Relaxed structures from a DFT study of an adlayer of NO on Ni/Si-terminated NiSi(010) (axes b < a < c)

They can include metastable forms and reference structures, such as a clean host or a free molecule. Learned potentials proposed many of the starting structures, and made any amorphous part.

A slab (NNi40OSi40), relaxed in rev-vdW-DF2 with the first 32 atoms held:
82
Lattice="11.2008 0 0 -5.6004 10.3126 0 0 0 22.5" pbc="T T F"
Ni 1.742 0.04 6
Ni 7.342 0.04 6
Si -0.473 0.931 6
Si 5.128 0.931 6
Ni 1.058 2.618 6
Ni 6.659 2.618 6
Si 3.273 3.509 6
Si 8.873 3.509 6
Ni 1.742 5.196 6
Ni 7.343 5.196 6
Si -0.473 6.087 6
Si 5.128 6.087 6
Ni 1.058 7.774 6
Ni 6.659 7.774 6
Si -2.328 8.666 6
Si 3.273 8.666 6
Si 2.328 1.647 7.682
Si 7.928 1.647 7.682
Ni -1.058 2.538 7.682
Ni 4.542 2.538 7.682
Si 0.473 4.225 7.682
Si 6.073 4.225 7.682
Ni -1.742 5.117 7.682
Ni 3.858 5.117 7.682
Si -3.273 6.803 7.682
Si 2.328 6.803 7.682
Ni -1.058 7.695 7.682
Ni 4.542 7.695 7.682
Si 0.473 9.382 7.682
Si 6.073 9.382 7.682
Ni -1.742 10.273 7.682
Ni 3.858 10.273 7.682
Si 5.136 0.94 9.33
Ni 1.034 2.628 9.344
Ni 6.663 2.615 9.328
Si 3.242 3.525 9.335
Si 8.868 3.517 9.35
Ni 6.645 7.79 9.341
Si -2.362 8.67 9.329
Si 3.279 8.691 9.344
Ni 7.354 0.045 9.376
Ni 1.729 0.054 9.352
Si -0.483 0.917 9.376
Ni 1.742 5.215 9.37
Ni 7.344 5.21 9.379
Si -0.461 6.099 9.356
Si 5.134 6.085 9.354
Ni 1.083 7.792 9.406
Si 7.943 1.626 11.044
Si 2.305 1.66 11.025
Ni -1.077 2.528 11.027
Ni 4.499 2.54 10.98
Si 0.446 4.209 11.032
Si 6.053 4.173 10.976
Ni -1.75 5.132 11.026
Ni -1.096 7.71 10.988
Ni 4.534 7.701 10.96
Si 0.399 9.427 11.015
Ni -1.763 10.3 10.98
Ni 3.886 5.12 11.068
Si 2.378 6.8 11.074
Si -3.285 6.851 11.056
Si 6.107 9.357 11.071
Ni 3.904 10.246 11.138
Ni 7.308 5.206 12.487
Ni 1 7.838 12.483
Ni 1.767 0.104 12.6
Ni 7.261 0.094 12.571
Ni 6.63 2.639 12.557
Ni 1.07 2.669 12.594
Ni 1.738 5.21 12.556
Si -0.385 6.072 12.625
Si -0.365 0.943 12.698
Si 5.118 0.933 12.685
Si 3.213 3.461 12.689
Si 8.77 3.479 12.65
Ni 6.671 7.814 12.691
Si -2.392 8.671 12.652
Si 3.122 8.665 12.689
Si 5.177 5.904 12.781
N 5.131 7.359 13.727
O 4.003 8.16 14.056

A slab (NNi40OSi40), relaxed in rev-vdW-DF2 with the first 32 atoms held:
82
Lattice="11.2008 0 0 -5.6004 10.3126 0 0 0 22.5" pbc="T T F"
Ni 1.742 0.04 6
Ni 7.342 0.04 6
Si -0.473 0.931 6
Si 5.128 0.931 6
Ni 1.058 2.618 6
Ni 6.659 2.618 6
Si 3.273 3.509 6
Si 8.873 3.509 6
Ni 1.742 5.196 6
Ni 7.343 5.196 6
Si -0.473 6.087 6
Si 5.128 6.087 6
Ni 1.058 7.774 6
Ni 6.659 7.774 6
Si -2.328 8.666 6
Si 3.273 8.666 6
Si 2.328 1.647 7.682
Si 7.928 1.647 7.682
Ni -1.058 2.538 7.682
Ni 4.542 2.538 7.682
Si 0.473 4.225 7.682
Si 6.073 4.225 7.682
Ni -1.742 5.117 7.682
Ni 3.858 5.117 7.682
Si -3.273 6.803 7.682
Si 2.328 6.803 7.682
Ni -1.058 7.695 7.682
Ni 4.542 7.695 7.682
Si 0.473 9.382 7.682
Si 6.073 9.382 7.682
Ni -1.742 10.273 7.682
Ni 3.858 10.273 7.682
Ni 1.726 0.052 9.349
Si 5.149 0.943 9.325
Ni 6.673 2.62 9.338
Si 3.221 3.505 9.313
Ni 1.725 5.213 9.346
Si -2.361 8.666 9.326
Ni 7.369 0.038 9.377
Si -0.496 0.922 9.388
Ni 1.027 2.626 9.353
Si 8.882 3.516 9.36
Ni 7.354 5.211 9.358
Si -0.467 6.094 9.359
Si 5.133 6.13 9.35
Ni 1.081 7.794 9.394
Ni 6.649 7.799 9.357
Si 3.318 8.679 9.389
Si 6.016 4.222 10.933
Ni 3.844 5.101 10.935
Si 2.325 1.671 11.016
Ni 4.492 2.542 10.969
Si 0.468 4.215 11.044
Si 2.358 6.806 11.045
Ni -1.092 7.702 10.983
Si 0.398 9.426 11.002
Ni -1.764 10.295 10.956
Si 7.942 1.626 11.05
Ni -1.064 2.537 11.066
Ni -1.746 5.119 11.053
Si -3.282 6.818 11.055
Ni 4.523 7.701 11.089
Si -5.08 9.377 11.085
Ni 3.92 10.27 11.181
Ni 6.58 2.651 12.524
Ni 7.25 5.186 12.505
Ni 0.985 7.844 12.48
Ni 1.817 0.124 12.607
Ni 7.227 0.111 12.577
Ni 1.166 2.709 12.61
Si 8.724 3.473 12.648
Ni 1.762 5.234 12.555
Si -0.38 6.077 12.641
Si -2.399 8.646 12.634
Si 5.078 0.926 12.677
Si -0.298 0.982 12.714
Ni 6.703 7.787 12.656
Si 3.076 8.693 12.715
Si 3.34 3.546 12.768
Si 5.019 5.516 12.94
N 4.992 7.255 13.23
O 3.995 8.003 13.974

A slab (NNi40OSi40), relaxed in rev-vdW-DF2 with the first 32 atoms held:
82
Lattice="11.2008 0 0 -5.6004 10.3126 0 0 0 22.5" pbc="T T F"
Ni 1.742 0.04 6
Ni 7.342 0.04 6
Si -0.473 0.931 6
Si 5.128 0.931 6
Ni 1.058 2.618 6
Ni 6.659 2.618 6
Si 3.273 3.509 6
Si 8.873 3.509 6
Ni 1.742 5.196 6
Ni 7.343 5.196 6
Si -0.473 6.087 6
Si 5.128 6.087 6
Ni 1.058 7.774 6
Ni 6.659 7.774 6
Si -2.328 8.666 6
Si 3.273 8.666 6
Si 2.328 1.647 7.682
Si 7.928 1.647 7.682
Ni -1.058 2.538 7.682
Ni 4.542 2.538 7.682
Si 0.473 4.225 7.682
Si 6.073 4.225 7.682
Ni -1.742 5.117 7.682
Ni 3.858 5.117 7.682
Si -3.273 6.803 7.682
Si 2.328 6.803 7.682
Ni -1.058 7.695 7.682
Ni 4.542 7.695 7.682
Si 0.473 9.382 7.682
Si 6.073 9.382 7.682
Ni -1.742 10.273 7.682
Ni 3.858 10.273 7.682
Si 5.151 0.92 9.338
Ni 6.665 2.63 9.341
Si 3.257 3.531 9.332
Ni 7.351 5.213 9.34
Si -0.475 6.083 9.346
Ni 1.054 7.769 9.327
Ni 6.646 7.79 9.35
Si -2.349 8.671 9.342
Ni 1.741 0.052 9.363
Ni 7.345 0.057 9.392
Si -0.479 0.949 9.372
Ni 1.059 2.633 9.402
Si 8.868 3.517 9.352
Ni 1.741 5.204 9.376
Si 5.126 6.091 9.36
Si 3.264 8.683 9.352
Ni 4.536 2.528 10.902
Si 2.392 1.631 11.037
Si 6.075 4.235 10.998
Si 0.427 4.253 11.049
Ni -1.749 5.123 11.037
Si -3.284 6.796 11.035
Si 2.332 6.803 11.038
Ni -1.087 7.676 10.996
Ni 4.513 7.704 11.018
Si 0.462 9.312 10.998
Si 6.048 9.38 11.038
Ni -1.698 10.265 11.047
Si 7.884 1.693 11.089
Ni -1.105 2.562 11.068
Ni 3.893 5.109 11.077
Ni 3.853 10.307 11.058
Ni 7.285 0.057 12.526
Ni 1.115 2.677 12.514
Ni 1.752 0.065 12.557
Si -0.346 0.947 12.636
Ni 6.503 2.684 12.645
Ni 1.747 5.231 12.576
Ni 7.294 5.252 12.587
Ni 1.055 7.801 12.594
Ni 6.652 7.813 12.577
Si 3.26 3.502 12.689
Si 8.697 3.498 12.679
Si -0.399 6.07 12.685
Si 5.172 6.112 12.687
Si -2.411 8.617 12.653
Si 3.18 8.656 12.668
Si 5.16 0.77 12.77
N 4.709 2.759 13.483
O 4.321 1.44 14.093

A slab (N4Ni40O4Si40), relaxed in rev-vdW-DF2 with the first 32 atoms held:
88
Lattice="11.2008 0 0 -5.6004 10.3126 0 0 0 22.5" pbc="T T F"
Ni 1.742 0.04 6
Ni 7.342 0.04 6
Si -0.473 0.931 6
Si 5.128 0.931 6
Ni 1.058 2.618 6
Ni 6.659 2.618 6
Si 3.273 3.509 6
Si 8.873 3.509 6
Ni 1.742 5.196 6
Ni 7.343 5.196 6
Si -0.473 6.087 6
Si 5.128 6.087 6
Ni 1.058 7.774 6
Ni 6.659 7.774 6
Si -2.328 8.666 6
Si 3.273 8.666 6
Si 2.328 1.647 7.682
Si 7.928 1.647 7.682
Ni -1.058 2.538 7.682
Ni 4.542 2.538 7.682
Si 0.473 4.225 7.682
Si 6.073 4.225 7.682
Ni -1.742 5.117 7.682
Ni 3.858 5.117 7.682
Si -3.273 6.803 7.682
Si 2.328 6.803 7.682
Ni -1.058 7.695 7.682
Ni 4.542 7.695 7.682
Si 0.473 9.382 7.682
Si 6.073 9.382 7.682
Ni -1.742 10.273 7.682
Ni 3.858 10.273 7.682
Ni 1.038 2.623 9.349
Si 3.226 3.533 9.307
Si 8.848 3.541 9.32
Si 5.127 6.078 9.342
Si -2.352 8.691 9.312
Si 3.221 8.694 9.308
Ni 1.748 0.065 9.389
Ni 7.33 0.062 9.429
Si -0.496 0.932 9.36
Si 5.133 0.895 9.354
Ni 6.664 2.616 9.353
Ni 1.727 5.217 9.407
Ni 7.352 5.224 9.407
Si -0.491 6.059 9.375
Ni 1.032 7.773 9.351
Ni 6.667 7.776 9.352
Ni 4.502 2.505 10.865
Si 6.008 4.197 10.945
Ni -1.122 7.677 10.935
Ni 4.485 7.685 10.875
Si 6.011 9.364 10.933
Ni -1.132 2.545 10.952
Si 0.457 4.162 11.025
Si 0.451 9.3 11.04
Si 2.341 1.673 11.054
Si 7.881 1.693 11.109
Ni 3.865 5.121 11.086
Si -3.297 6.83 11.098
Si 2.316 6.844 11.067
Ni -1.716 10.245 11.122
Ni 3.854 10.297 11.12
Ni -1.728 5.11 11.171
Ni 1.656 0.073 12.473
Ni 7.293 0.07 12.548
Ni 1.726 5.218 12.526
Ni 7.214 5.243 12.511
Ni 6.463 2.717 12.629
Si 3.233 3.482 12.633
Ni 6.473 7.86 12.601
Si -2.52 8.643 12.637
Ni 1.087 2.674 12.689
Si 8.658 3.513 12.664
Ni 1.099 7.843 12.728
Si 3.229 8.666 12.658
Si -0.436 0.806 12.753
Si 5.172 0.791 12.783
Si -0.382 5.963 12.774
Si 5.113 5.974 12.763
N 4.67 2.763 13.468
N 4.674 7.934 13.468
N -0.498 2.26 13.686
N -0.472 7.41 13.721
O -1.636 3.037 14.029
O -1.617 8.196 14.014
O 4.321 1.451 14.103
O 4.299 6.622 14.106

A slab (N4Ni40O4Si40), relaxed in rev-vdW-DF2 with the first 32 atoms held:
88
Lattice="11.2008 0 0 -5.6004 10.3126 0 0 0 22.5" pbc="T T F"
Ni 1.742 0.04 6
Ni 7.342 0.04 6
Si -0.473 0.931 6
Si 5.128 0.931 6
Ni 1.058 2.618 6
Ni 6.659 2.618 6
Si 3.273 3.509 6
Si 8.873 3.509 6
Ni 1.742 5.196 6
Ni 7.343 5.196 6
Si -0.473 6.087 6
Si 5.128 6.087 6
Ni 1.058 7.774 6
Ni 6.659 7.774 6
Si -2.328 8.666 6
Si 3.273 8.666 6
Si 2.328 1.647 7.682
Si 7.928 1.647 7.682
Ni -1.058 2.538 7.682
Ni 4.542 2.538 7.682
Si 0.473 4.225 7.682
Si 6.073 4.225 7.682
Ni -1.742 5.117 7.682
Ni 3.858 5.117 7.682
Si -3.273 6.803 7.682
Si 2.328 6.803 7.682
Ni -1.058 7.695 7.682
Ni 4.542 7.695 7.682
Si 0.473 9.382 7.682
Si 6.073 9.382 7.682
Ni -1.742 10.273 7.682
Ni 3.858 10.273 7.682
Ni 1.032 2.619 9.344
Ni 6.663 2.617 9.347
Si 3.222 3.536 9.304
Si 8.849 3.538 9.316
Ni 1.048 7.777 9.35
Ni 6.654 7.782 9.349
Si -2.363 8.691 9.307
Si 3.232 8.697 9.311
Ni 1.732 0.061 9.404
Ni 7.336 0.063 9.423
Si -0.496 0.916 9.371
Si 5.128 0.907 9.351
Ni 1.727 5.217 9.414
Ni 7.35 5.222 9.395
Si -0.483 6.058 9.37
Si 5.116 6.084 9.353
Ni -1.132 2.534 10.947
Ni 4.487 2.52 10.87
Si 6.005 4.2 10.929
Ni -1.106 7.678 10.908
Ni 4.482 7.7 10.916
Si 0.448 4.153 11.019
Si 0.428 9.324 11.009
Si 6.031 9.339 10.996
Si 2.323 1.687 11.056
Si 7.889 1.688 11.099
Ni 3.849 5.125 11.102
Si -3.264 6.829 11.066
Si 2.313 6.848 11.075
Ni -1.733 10.264 11.107
Ni -1.732 5.095 11.153
Ni 3.856 10.284 11.151
Ni 1.676 0.088 12.498
Ni 7.235 0.099 12.532
Ni 1.707 5.22 12.517
Ni 7.234 5.231 12.473
Ni 6.459 2.706 12.611
Si 3.221 3.493 12.649
Ni 6.6 7.827 12.624
Si -2.482 8.659 12.618
Si 3.107 8.687 12.645
Ni 1.081 2.684 12.702
Si 8.66 3.495 12.658
Si 5.134 5.963 12.748
Ni 1.005 7.841 12.658
Si -0.423 0.81 12.777
Si 5.124 0.808 12.783
Si -0.412 5.949 12.776
N 4.662 2.771 13.476
N -0.491 2.264 13.71
N -0.493 7.394 13.735
N 5.092 7.402 13.714
O -1.637 3.04 14.029
O -1.625 8.204 14.017
O 3.97 8.213 14.033
O 4.289 1.462 14.111

A slab (N4Ni40O4Si40), relaxed in rev-vdW-DF2 with the first 32 atoms held:
88
Lattice="11.2008 0 0 -5.6004 10.3126 0 0 0 22.5" pbc="T T F"
Ni 1.742 0.04 6
Ni 7.342 0.04 6
Si -0.473 0.931 6
Si 5.128 0.931 6
Ni 1.058 2.618 6
Ni 6.659 2.618 6
Si 3.273 3.509 6
Si 8.873 3.509 6
Ni 1.742 5.196 6
Ni 7.343 5.196 6
Si -0.473 6.087 6
Si 5.128 6.087 6
Ni 1.058 7.774 6
Ni 6.659 7.774 6
Si -2.328 8.666 6
Si 3.273 8.666 6
Si 2.328 1.647 7.682
Si 7.928 1.647 7.682
Ni -1.058 2.538 7.682
Ni 4.542 2.538 7.682
Si 0.473 4.225 7.682
Si 6.073 4.225 7.682
Ni -1.742 5.117 7.682
Ni 3.858 5.117 7.682
Si -3.273 6.803 7.682
Si 2.328 6.803 7.682
Ni -1.058 7.695 7.682
Ni 4.542 7.695 7.682
Si 0.473 9.382 7.682
Si 6.073 9.382 7.682
Ni -1.742 10.273 7.682
Ni 3.858 10.273 7.682
Si 3.243 3.536 9.326
Si 8.848 3.529 9.323
Si -0.471 6.067 9.347
Si -2.376 8.691 9.311
Si 3.249 8.694 9.318
Ni 1.729 0.059 9.417
Ni 7.349 0.065 9.397
Si -0.48 0.902 9.364
Si 5.111 0.932 9.354
Ni 1.047 2.612 9.354
Ni 6.654 2.617 9.355
Ni 1.747 5.223 9.405
Ni 7.345 5.219 9.386
Si 5.108 6.076 9.365
Ni 1.068 7.774 9.357
Ni 6.638 7.776 9.356
Ni -1.105 2.504 10.926
Ni 4.474 2.532 10.941
Ni -1.102 7.671 10.87
Ni 4.478 7.687 10.942
Si 0.412 9.363 10.946
Si 0.429 4.188 10.965
Si 6.035 4.199 10.954
Si 6.059 9.311 11.041
Si 2.293 1.685 11.088
Si 7.921 1.669 11.078
Ni -1.721 5.104 11.104
Ni 3.868 5.123 11.142
Si -3.269 6.831 11.064
Si 2.293 6.836 11.106
Ni -1.732 10.288 11.102
Ni 3.887 10.253 11.138
Ni 7.233 0.087 12.508
Ni 1.669 5.215 12.527
Ni 7.304 5.204 12.5
Ni 1.708 0.071 12.552
Ni 6.551 2.698 12.624
Ni 0.875 7.871 12.617
Si -2.362 8.656 12.639
Si 3.075 8.662 12.643
Ni 0.941 2.71 12.655
Si 3.173 3.497 12.689
Si 8.794 3.473 12.665
Ni 6.702 7.836 12.712
Si -0.407 0.804 12.789
Si 5.136 0.826 12.77
Si -0.444 5.955 12.768
Si 5.203 5.954 12.757
N -0.929 2.761 13.458
N 4.661 2.769 13.451
N -0.92 7.929 13.456
N 5.121 7.407 13.692
O 3.982 8.194 14.011
O 4.322 1.464 14.119
O 9.951 1.455 14.119
O -1.271 6.618 14.1

A slab (N4Ni40O4Si40), relaxed in rev-vdW-DF2 with the first 32 atoms held:
88
Lattice="11.2008 0 0 -5.6004 10.3126 0 0 0 22.5" pbc="T T F"
Ni 1.742 0.04 6
Ni 7.342 0.04 6
Si -0.473 0.931 6
Si 5.128 0.931 6
Ni 1.058 2.618 6
Ni 6.659 2.618 6
Si 3.273 3.509 6
Si 8.873 3.509 6
Ni 1.742 5.196 6
Ni 7.343 5.196 6
Si -0.473 6.087 6
Si 5.128 6.087 6
Ni 1.058 7.774 6
Ni 6.659 7.774 6
Si -2.328 8.666 6
Si 3.273 8.666 6
Si 2.328 1.647 7.682
Si 7.928 1.647 7.682
Ni -1.058 2.538 7.682
Ni 4.542 2.538 7.682
Si 0.473 4.225 7.682
Si 6.073 4.225 7.682
Ni -1.742 5.117 7.682
Ni 3.858 5.117 7.682
Si -3.273 6.803 7.682
Si 2.328 6.803 7.682
Ni -1.058 7.695 7.682
Ni 4.542 7.695 7.682
Si 0.473 9.382 7.682
Si 6.073 9.382 7.682
Ni -1.742 10.273 7.682
Ni 3.858 10.273 7.682
Ni 1.047 2.614 9.349
Ni 6.647 2.614 9.348
Si 3.245 3.534 9.323
Si 8.845 3.533 9.322
Si -2.365 8.694 9.311
Si 3.235 8.694 9.311
Ni 1.734 0.06 9.413
Ni 7.334 0.06 9.413
Si -0.486 0.916 9.361
Si 5.114 0.915 9.36
Ni 1.744 5.221 9.392
Ni 7.345 5.221 9.392
Si -0.483 6.074 9.359
Si 5.117 6.074 9.36
Ni 1.053 7.78 9.354
Ni 6.654 7.78 9.354
Ni -1.122 2.521 10.936
Ni 4.479 2.521 10.935
Si 6.026 4.193 10.949
Ni -1.108 7.688 10.911
Ni 4.492 7.689 10.911
Si 0.426 4.192 10.95
Si 0.432 9.334 11.012
Si 6.033 9.334 11.012
Si 2.302 1.683 11.078
Si 7.902 1.683 11.078
Ni -1.738 5.109 11.124
Ni 3.863 5.109 11.124
Si -3.275 6.834 11.074
Si 2.326 6.835 11.074
Ni -1.73 10.274 11.122
Ni 3.87 10.274 11.123
Ni 1.652 0.101 12.531
Ni 7.253 0.101 12.531
Ni 1.683 5.207 12.495
Ni 7.283 5.206 12.495
Ni 0.937 2.703 12.636
Ni 6.537 2.703 12.636
Ni 1.008 7.835 12.646
Ni 6.609 7.835 12.646
Si -2.484 8.678 12.624
Si 3.116 8.679 12.624
Si 3.173 3.483 12.684
Si 8.773 3.482 12.684
Si 5.147 0.822 12.787
Si 10.747 0.823 12.788
Si 5.171 5.947 12.758
Si -0.429 5.951 12.754
N -0.946 2.765 13.464
N 4.655 2.765 13.465
N -0.498 7.392 13.717
N 5.101 7.394 13.713
O -1.624 8.205 14.017
O 3.977 8.207 14.016
O 4.316 1.461 14.126
O 9.917 1.461 14.127

A slab (N5Ni40O5Si40), relaxed in rev-vdW-DF2 with the first 32 atoms held:
90
Lattice="11.2008 0 0 -5.6004 10.3126 0 0 0 22.5" pbc="T T F"
Ni 1.742 0.04 6
Ni 7.342 0.04 6
Si -0.473 0.931 6
Si 5.128 0.931 6
Ni 1.058 2.618 6
Ni 6.659 2.618 6
Si 3.273 3.509 6
Si 8.873 3.509 6
Ni 1.742 5.196 6
Ni 7.343 5.196 6
Si -0.473 6.087 6
Si 5.128 6.087 6
Ni 1.058 7.774 6
Ni 6.659 7.774 6
Si -2.328 8.666 6
Si 3.273 8.666 6
Si 2.328 1.647 7.682
Si 7.928 1.647 7.682
Ni -1.058 2.538 7.682
Ni 4.542 2.538 7.682
Si 0.473 4.225 7.682
Si 6.073 4.225 7.682
Ni -1.742 5.117 7.682
Ni 3.858 5.117 7.682
Si -3.273 6.803 7.682
Si 2.328 6.803 7.682
Ni -1.058 7.695 7.682
Ni 4.542 7.695 7.682
Si 0.473 9.382 7.682
Si 6.073 9.382 7.682
Ni -1.742 10.273 7.682
Ni 3.858 10.273 7.682
Ni 1.051 2.623 9.346
Si 3.25 3.47 9.334
Ni 1.746 5.199 9.336
Si -0.445 6.079 9.333
Si 5.155 6.135 9.314
Si 3.255 8.656 9.341
Ni 1.729 0.047 9.37
Ni 7.328 0.051 9.367
Si 5.118 0.921 9.363
Si -0.478 0.957 9.355
Ni 6.663 2.621 9.401
Si 8.905 3.506 9.37
Ni 7.369 5.2 9.399
Ni 1.051 7.806 9.353
Ni 6.667 7.806 9.411
Si -2.313 8.709 9.356
Ni 3.841 5.127 10.853
Ni 3.863 10.239 10.943
Si 2.282 1.618 11.038
Si 7.979 1.631 11.03
Si 0.58 4.194 11.038
Si 5.951 4.237 10.968
Si -3.142 6.831 10.981
Si 2.265 6.805 10.996
Ni -1.038 7.68 10.952
Ni -1.066 2.536 11.084
Ni 4.487 2.502 11.073
Ni -1.637 5.106 11.098
Ni 4.468 7.702 11.114
Si 0.505 9.397 11.08
Si 6.019 9.427 11.056
Ni -1.699 10.258 11.073
Ni 7.265 5.287 12.42
Ni 6.66 2.719 12.451
Ni 6.738 7.793 12.49
Si 5.328 0.961 12.64
Si 8.712 3.601 12.647
Ni 1.914 5.266 12.635
Si 5.146 6.083 12.631
Ni 0.931 7.782 12.647
Ni 1.555 0.114 12.687
Ni 7.463 0.083 12.662
Ni 1.187 2.717 12.667
Si -0.277 5.854 12.744
Si 3.09 8.462 12.746
Si 3.293 3.392 12.753
Si 10.605 0.629 12.973
Si -2.288 8.297 12.997
N -0.564 2.336 13.227
N -2.261 10.02 13.157
N 3.718 5.342 13.458
N -0.767 7.659 13.711
N 3.531 10.271 13.732
O 4.326 0.464 13.914
O -1.527 3.135 13.961
O 4.101 4.035 14.102
O -1.036 6.255 14.194
O 3.822 8.868 14.21

A slab (N5Ni40O5Si40), relaxed in rev-vdW-DF2 with the first 32 atoms held:
90
Lattice="11.2008 0 0 -5.6004 10.3126 0 0 0 22.5" pbc="T T F"
Ni 1.742 0.04 6
Ni 7.342 0.04 6
Si -0.473 0.931 6
Si 5.128 0.931 6
Ni 1.058 2.618 6
Ni 6.659 2.618 6
Si 3.273 3.509 6
Si 8.873 3.509 6
Ni 1.742 5.196 6
Ni 7.343 5.196 6
Si -0.473 6.087 6
Si 5.128 6.087 6
Ni 1.058 7.774 6
Ni 6.659 7.774 6
Si -2.328 8.666 6
Si 3.273 8.666 6
Si 2.328 1.647 7.682
Si 7.928 1.647 7.682
Ni -1.058 2.538 7.682
Ni 4.542 2.538 7.682
Si 0.473 4.225 7.682
Si 6.073 4.225 7.682
Ni -1.742 5.117 7.682
Ni 3.858 5.117 7.682
Si -3.273 6.803 7.682
Si 2.328 6.803 7.682
Ni -1.058 7.695 7.682
Ni 4.542 7.695 7.682
Si 0.473 9.382 7.682
Si 6.073 9.382 7.682
Ni -1.742 10.273 7.682
Ni 3.858 10.273 7.682
Ni 7.345 0.041 9.339
Si 5.133 0.9 9.348
Ni 6.635 2.629 9.33
Si 8.828 3.498 9.319
Si 3.259 3.552 9.316
Si 5.147 6.069 9.345
Ni 1.741 0.039 9.408
Si -0.492 0.927 9.363
Ni 1.049 2.63 9.403
Ni 1.743 5.225 9.405
Ni 7.333 5.219 9.371
Si -0.488 6.146 9.35
Ni 1.073 7.789 9.364
Ni 6.67 7.784 9.367
Si -2.319 8.656 9.366
Si 3.282 8.686 9.352
Ni 4.558 2.559 10.904
Si 0.32 4.271 10.945
Ni -1.775 5.12 10.937
Si 7.844 1.626 11.011
Si 2.445 1.668 10.989
Ni -1.154 2.523 11.049
Si 2.391 6.852 11.047
Ni 4.544 7.645 10.951
Si 0.499 9.358 11.016
Si 6.016 9.357 11.027
Si 6.154 4.191 11.056
Ni 3.932 5.111 11.123
Si -3.325 6.827 11.094
Ni -1.116 7.688 11.092
Ni -1.709 10.239 11.092
Ni 3.861 10.262 11.063
Ni 1.058 2.716 12.364
Ni 1.723 0.14 12.45
Ni 1.623 5.238 12.456
Ni 7.225 0.118 12.613
Si -0.333 1.009 12.629
Si 3.14 3.529 12.627
Si 5.124 0.829 12.725
Ni 6.634 2.666 12.682
Si 8.769 3.308 12.715
Ni 7.478 5.206 12.67
Ni 1.231 7.848 12.665
Ni 6.516 7.824 12.68
Si -2.547 8.7 12.669
Si 5.317 5.878 12.75
Si -0.523 5.75 12.98
Si 3.384 8.352 12.98
N -0.555 7.467 13.168
N 3.359 10.061 13.21
N 5.107 2.244 13.733
N -2.021 5.086 13.709
N 4.852 7.689 13.756
O 9.908 0.559 13.949
O -1.547 8.202 13.942
O 4.004 3.089 14.026
O -1.709 3.685 14.189
O 4.562 6.281 14.204

A slab (N5Ni40O5Si40), relaxed in rev-vdW-DF2 with the first 32 atoms held:
90
Lattice="11.2008 0 0 -5.6004 10.3126 0 0 0 22.5" pbc="T T F"
Ni 1.742 0.04 6
Ni 7.342 0.04 6
Si -0.473 0.931 6
Si 5.128 0.931 6
Ni 1.058 2.618 6
Ni 6.659 2.618 6
Si 3.273 3.509 6
Si 8.873 3.509 6
Ni 1.742 5.196 6
Ni 7.343 5.196 6
Si -0.473 6.087 6
Si 5.128 6.087 6
Ni 1.058 7.774 6
Ni 6.659 7.774 6
Si -2.328 8.666 6
Si 3.273 8.666 6
Si 2.328 1.647 7.682
Si 7.928 1.647 7.682
Ni -1.058 2.538 7.682
Ni 4.542 2.538 7.682
Si 0.473 4.225 7.682
Si 6.073 4.225 7.682
Ni -1.742 5.117 7.682
Ni 3.858 5.117 7.682
Si -3.273 6.803 7.682
Si 2.328 6.803 7.682
Ni -1.058 7.695 7.682
Ni 4.542 7.695 7.682
Si 0.473 9.382 7.682
Si 6.073 9.382 7.682
Ni -1.742 10.273 7.682
Ni 3.858 10.273 7.682
Ni 7.343 0.042 9.322
Si -0.432 0.976 9.306
Si 8.834 3.5 9.324
Ni 1.049 7.778 9.342
Si 3.249 8.62 9.329
Ni 1.772 0.047 9.409
Si 5.133 0.927 9.36
Ni 1.083 2.65 9.414
Ni 6.632 2.648 9.355
Si 3.308 3.546 9.373
Ni 1.734 5.2 9.366
Ni 7.322 5.207 9.374
Si -0.484 6.122 9.353
Si 5.127 6.074 9.359
Ni 6.664 7.778 9.395
Si -2.289 8.671 9.378
Ni 3.84 10.277 10.828
Ni -1.755 5.091 10.933
Si 7.862 1.648 10.989
Si 2.455 1.686 11.01
Ni 4.563 2.526 11.032
Si 0.391 4.281 11.017
Si -3.233 6.802 11.039
Si 2.294 6.774 11.028
Si 0.586 9.345 11.02
Si 5.954 9.386 10.967
Ni -1.145 2.537 11.061
Si 6.128 4.214 11.118
Ni 3.92 5.108 11.059
Ni -1.074 7.7 11.103
Ni 4.495 7.654 11.068
Ni -1.651 10.263 11.141
Ni 1.653 0.129 12.427
Ni 1.034 2.639 12.436
Ni 6.653 7.878 12.475
Ni 7.532 0.085 12.604
Si -0.475 0.908 12.608
Si 5.338 6.097 12.642
Si 5.352 0.66 12.733
Ni 6.613 2.629 12.696
Si 8.738 3.338 12.699
Ni 1.549 5.25 12.656
Ni 7.48 5.254 12.679
Ni 1.193 7.862 12.658
Si -2.496 8.761 12.69
Si 3.301 8.526 12.752
Si 3.15 3.116 13.033
Si -0.586 5.782 12.967
N 3.35 4.84 13.069
N -0.567 7.49 13.218
N 9.306 0.168 13.448
N -2.048 5.108 13.741
N 5.259 1.929 13.901
O 4.308 5.558 13.885
O -1.525 8.263 13.989
O 4.106 9.181 14.098
O -1.741 3.692 14.181
O 3.975 2.424 14.323
